Relaxed structures: I4/mmm Ba2SnO4(001) on I4/mmm CaO2(001)

5 cells of Ba2SnO4(001) on 8 of CaO2(001), with [120] along [110]; the film is strained by −0.1% and −0.1% in the plane and +0.3% along its normal. The learned potential PET-MAD placed the film on the substrate, for up to three pairs of terminations. DFT then relaxed up to 6 Å on each side of the interface, with the rest of the substrate held and the rest of the film rigid, and the same atoms of each slab alone.

The interface (30 Ba, 48 Ca, 156 O and 15 Sn atoms), relaxed in r2SCAN+rVV10:
249
Lattice="6.5462 6.5462 0 -6.5462 6.5462 0 0 0 51.2" pbc="T T F"
O -0.003 3.264 6.509
O -3.276 6.537 6.509
O -0.002 6.537 6.509
O 3.271 6.537 6.509
O -3.276 9.81 6.509
O -0.003 9.81 6.509
O 3.271 9.81 6.509
O -0.002 13.084 6.509
Ca -1.639 4.902 7.332
Ca 1.634 4.902 7.332
Ca -4.912 8.175 7.332
Ca -1.639 8.175 7.332
Ca 1.634 8.175 7.332
Ca 4.907 8.176 7.332
Ca -1.639 11.449 7.332
Ca 1.634 11.449 7.332
O 0 3.267 8.018
O -3.273 6.54 8.018
O 0 6.54 8.018
O 3.273 6.54 8.018
O -3.273 9.813 8.018
O 0 9.813 8.018
O 3.273 9.813 8.018
O 0 13.086 8.018
O 1.622 1.641 9.871
O -1.651 4.914 9.871
O 1.622 4.914 9.871
O 4.895 4.914 9.871
O -1.651 8.188 9.871
O 1.622 8.188 9.871
O 4.895 8.188 9.871
O 1.622 11.461 9.871
Ca -0.01 3.274 10.633
Ca 3.263 3.274 10.633
Ca -3.283 6.547 10.633
Ca -0.01 6.547 10.633
Ca 3.264 6.547 10.633
Ca 6.537 6.547 10.633
Ca -0.01 9.82 10.633
Ca 3.264 9.82 10.633
O -1.637 1.637 11.369
O 1.637 1.637 11.369
O -4.91 4.91 11.369
O -1.637 4.91 11.369
O 1.637 4.91 11.369
O 4.91 4.91 11.369
O -1.637 8.183 11.369
O 1.637 8.183 11.369
O 0 0 13.182
O -3.273 3.273 13.182
O 0 3.273 13.182
O 3.273 3.273 13.182
O -3.273 6.546 13.182
O 0 6.546 13.182
O 3.273 6.546 13.182
O 0 9.819 13.182
Ca -1.637 1.637 13.934
Ca 1.637 1.637 13.934
Ca -4.91 4.91 13.934
Ca -1.637 4.91 13.934
Ca 1.637 4.91 13.934
Ca 4.91 4.91 13.934
Ca -1.637 8.183 13.934
Ca 1.637 8.183 13.934
O 0 0 14.685
O -3.273 3.273 14.685
O 0 3.273 14.685
O 3.273 3.273 14.685
O -3.273 6.546 14.685
O 0 6.546 14.685
O 3.273 6.546 14.685
O 0 9.819 14.685
O -1.637 1.637 16.499
O 1.637 1.637 16.499
O -4.91 4.91 16.499
O -1.637 4.91 16.499
O 1.637 4.91 16.499
O 4.91 4.91 16.499
O -1.637 8.183 16.499
O 1.637 8.183 16.499
Ca 0 0 17.251
Ca -3.273 3.273 17.251
Ca 0 3.273 17.251
Ca 3.273 3.273 17.251
Ca -3.273 6.546 17.251
Ca 0 6.546 17.251
Ca 3.273 6.546 17.251
Ca 0 9.819 17.251
O -1.637 1.637 18.002
O 1.637 1.637 18.002
O -4.91 4.91 18.002
O -1.637 4.91 18.002
O 1.637 4.91 18.002
O 4.91 4.91 18.002
O -1.637 8.183 18.002
O 1.637 8.183 18.002
O 0 0 19.816
O -3.273 3.273 19.816
O 0 3.273 19.816
O 3.273 3.273 19.816
O -3.273 6.546 19.816
O 0 6.546 19.816
O 3.273 6.546 19.816
O 0 9.819 19.816
Ca 4.897 8.166 20.534
Ca -1.636 4.862 20.574
Ca 1.641 4.895 20.558
Ca -4.908 8.146 20.559
Ca -1.615 8.15 20.566
Ca 1.658 8.178 20.573
Ca -1.614 11.439 20.566
Ca 1.671 11.413 20.621
O -0.012 3.197 21.304
O -3.223 6.481 21.307
O 0.026 6.49 21.308
O 3.296 6.523 21.307
O -3.252 9.766 21.293
O 0.033 9.772 21.308
O 3.3 9.767 21.314
O 0.022 13.045 21.309
O 1.582 4.883 23.076
O 4.841 4.989 23.1
O -4.867 8.164 23.078
O -1.585 8.254 23.102
O -4.998 5.003 23.231
O -1.625 4.944 23.29
O 1.601 8.184 23.289
O 4.865 8.224 23.348
Ca 3.277 3.282 23.639
Ca 0.011 3.253 23.739
Ca -3.262 6.546 23.757
Ca 3.217 6.551 23.782
Ca 6.521 6.569 23.848
Ca 0.016 9.863 23.8
Ca -0.013 6.548 23.854
O 1.629 1.647 24.59
O 1.682 4.886 24.586
O -1.676 8.148 24.608
O -1.618 11.394 24.603
O -4.841 4.965 24.722
O -1.474 4.825 24.779
O 4.89 7.982 24.83
O 1.532 8.161 24.789
Ca 3.321 9.752 24.945
O 3.293 9.745 27.146
O 0.726 1.862 27.321
O 2 5.767 27.319
O -1.934 7.133 27.322
O -0.639 11.021 27.318
Ba -0.538 4.527 27.4
Ba -4.593 5.868 27.405
Ba 4.651 7.014 27.404
Ba 0.61 8.376 27.411
Ba -3.24 9.706 27.362
Sn 0.682 1.875 29.349
O -1.293 2.527 29.274
O -2.591 5.122 29.287
Sn 2.009 5.797 29.349
O 2.661 7.775 29.28
Sn 3.307 9.723 29.283
O 1.359 10.368 29.293
O 1.347 3.834 29.38
O 3.967 5.131 29.378
O 0.034 6.446 29.355
Sn -1.942 7.095 29.352
O -3.899 7.76 29.386
O -1.28 9.06 29.384
Sn -0.616 11.017 29.351
O 0.033 12.992 29.354
Ba -0.64 4.481 31.286
Ba -4.549 5.775 31.288
Ba 4.614 7.12 31.287
Ba 0.706 8.412 31.288
Ba -3.241 9.721 31.29
O 0.64 1.877 31.413
O 2.012 5.837 31.413
O -1.94 7.058 31.416
O 3.311 9.719 31.377
O -0.579 11.018 31.415
O -0.621 4.482 33.913
O -4.549 5.791 33.913
O 4.616 7.1 33.913
O 0.688 8.409 33.913
O -3.24 9.719 33.913
Ba 0.688 1.864 34.035
Ba 1.997 5.792 34.035
Ba -1.93 7.101 34.035
Ba 3.307 9.719 34.035
Ba -0.621 11.028 34.035
O -1.274 2.517 35.986
O 1.343 3.827 35.988
Sn -0.621 4.482 35.987
O -2.585 5.136 35.988
O 3.963 5.136 35.986
Sn -4.549 5.791 35.987
O 0.035 6.445 35.986
Sn 4.616 7.1 35.987
O -3.893 7.754 35.986
O 2.652 7.754 35.988
Sn 0.688 8.409 35.987
O -1.276 9.064 35.988
Sn -3.24 9.719 35.987
O 1.344 10.373 35.986
O 0.033 12.991 35.988
Ba 0.688 1.864 37.939
Ba 1.997 5.792 37.939
Ba -1.93 7.101 37.939
Ba 3.307 9.72 37.939
Ba -0.621 11.029 37.939
O -0.621 4.482 38.061
O -4.549 5.791 38.061
O 4.616 7.101 38.061
O 0.688 8.41 38.061
O -3.24 9.719 38.061
O 0.688 1.868 40.56
O 1.997 5.796 40.56
O -1.93 7.105 40.56
O 3.307 9.723 40.56
O -0.621 11.033 40.56
Ba -0.625 4.483 40.684
Ba -4.553 5.793 40.684
Ba 4.612 7.102 40.684
Ba 0.684 8.411 40.684
Ba -3.244 9.72 40.684
Sn 0.686 1.866 42.631
O -1.278 2.519 42.629
O 1.342 3.83 42.629
O -2.586 5.139 42.629
O 3.959 5.137 42.629
Sn 1.996 5.793 42.631
O 0.032 6.446 42.629
Sn -1.932 7.103 42.631
O -3.896 7.756 42.629
O 2.651 7.757 42.629
O -1.277 9.067 42.629
Sn 3.305 9.721 42.631
O 1.341 10.374 42.629
Sn -0.623 11.03 42.631
O 0.033 12.994 42.629
Ba -0.622 4.485 44.575
Ba -4.55 5.795 44.575
Ba 4.615 7.104 44.575
Ba 0.687 8.413 44.575
Ba -3.241 9.722 44.575
O 0.688 1.866 44.671
O 1.997 5.793 44.671
O -1.931 7.103 44.671
O 3.306 9.721 44.671
O -0.621 11.03 44.671

The strained slab of I4/mmm Ba2SnO4(001) alone (30 Ba, 60 O and 15 Sn atoms), relaxed in r2SCAN+rVV10:
105
Lattice="6.5462 6.5462 0 -6.5462 6.5462 0 0 0 30.72" pbc="T T F"
O 0.688 1.864 6.668
O 1.997 5.789 6.668
O -1.935 7.1 6.669
O 3.304 9.718 6.668
O -0.623 11.026 6.669
Ba -0.626 4.483 6.78
Ba -4.553 5.793 6.78
Ba 4.609 7.101 6.78
Ba 0.683 8.413 6.78
Ba -3.246 9.72 6.78
Sn 0.685 1.863 8.71
O -1.279 2.518 8.711
O 1.339 3.827 8.714
O -2.588 5.137 8.713
O 3.958 5.136 8.714
Sn 1.994 5.791 8.709
O 0.03 6.446 8.711
Sn -1.934 7.101 8.71
O -3.897 7.755 8.715
O 2.649 7.755 8.713
O -1.279 9.064 8.714
Sn 3.303 9.719 8.709
O 1.339 10.373 8.713
Sn -0.625 11.028 8.71
O 0.03 12.992 8.712
Ba -0.625 4.482 10.665
Ba -4.553 5.791 10.665
Ba 4.612 7.101 10.665
Ba 0.684 8.409 10.665
Ba -3.243 9.719 10.665
O 0.684 1.863 10.781
O 1.993 5.792 10.781
O -1.932 7.099 10.781
O 3.304 9.719 10.781
O -0.624 11.029 10.781
O -0.624 4.48 13.286
O -4.551 5.79 13.286
O 4.613 7.099 13.286
O 0.686 8.408 13.286
O -3.242 9.717 13.286
Ba 0.686 1.863 13.408
Ba 1.995 5.79 13.408
Ba -1.933 7.099 13.408
Ba 3.304 9.718 13.408
Ba -0.623 11.027 13.408
O -1.277 2.516 15.36
O 1.341 3.825 15.361
Sn -0.623 4.48 15.36
O -2.587 5.135 15.361
O 3.96 5.135 15.36
Sn -4.551 5.79 15.36
O 0.033 6.444 15.36
Sn 4.614 7.099 15.36
O -3.895 7.753 15.36
O 2.65 7.753 15.361
Sn 0.686 8.408 15.36
O -1.278 9.062 15.361
Sn -3.242 9.717 15.36
O 1.342 10.372 15.36
O 0.031 12.99 15.361
Ba 0.686 1.863 17.312
Ba 1.995 5.791 17.312
Ba -1.933 7.1 17.312
Ba 3.304 9.718 17.312
Ba -0.623 11.028 17.312
O -0.623 4.481 17.435
O -4.551 5.79 17.435
O 4.614 7.099 17.435
O 0.686 8.409 17.435
O -3.242 9.718 17.435
O 0.686 1.867 19.933
O 1.995 5.794 19.933
O -1.933 7.104 19.933
O 3.304 9.722 19.933
O -0.623 11.031 19.933
Ba -0.628 4.482 20.058
Ba -4.555 5.791 20.058
Ba 4.609 7.101 20.058
Ba 0.682 8.41 20.058
Ba -3.246 9.719 20.058
Sn 0.684 1.865 22.004
O -1.28 2.517 22.003
O 1.34 3.828 22.002
O -2.588 5.138 22.002
O 3.957 5.136 22.003
Sn 1.993 5.792 22.004
O 0.029 6.445 22.003
Sn -1.934 7.102 22.004
O -3.898 7.754 22.003
O 2.649 7.756 22.002
O -1.279 9.065 22.002
Sn 3.303 9.72 22.004
O 1.339 10.373 22.003
Sn -0.625 11.029 22.004
O 0.031 12.993 22.002
Ba -0.624 4.484 23.948
Ba -4.552 5.793 23.948
Ba 4.613 7.103 23.948
Ba 0.685 8.412 23.948
Ba -3.243 9.721 23.948
O 0.686 1.865 24.044
O 1.995 5.792 24.044
O -1.933 7.101 24.044
O 3.304 9.72 24.044
O -0.624 11.029 24.044
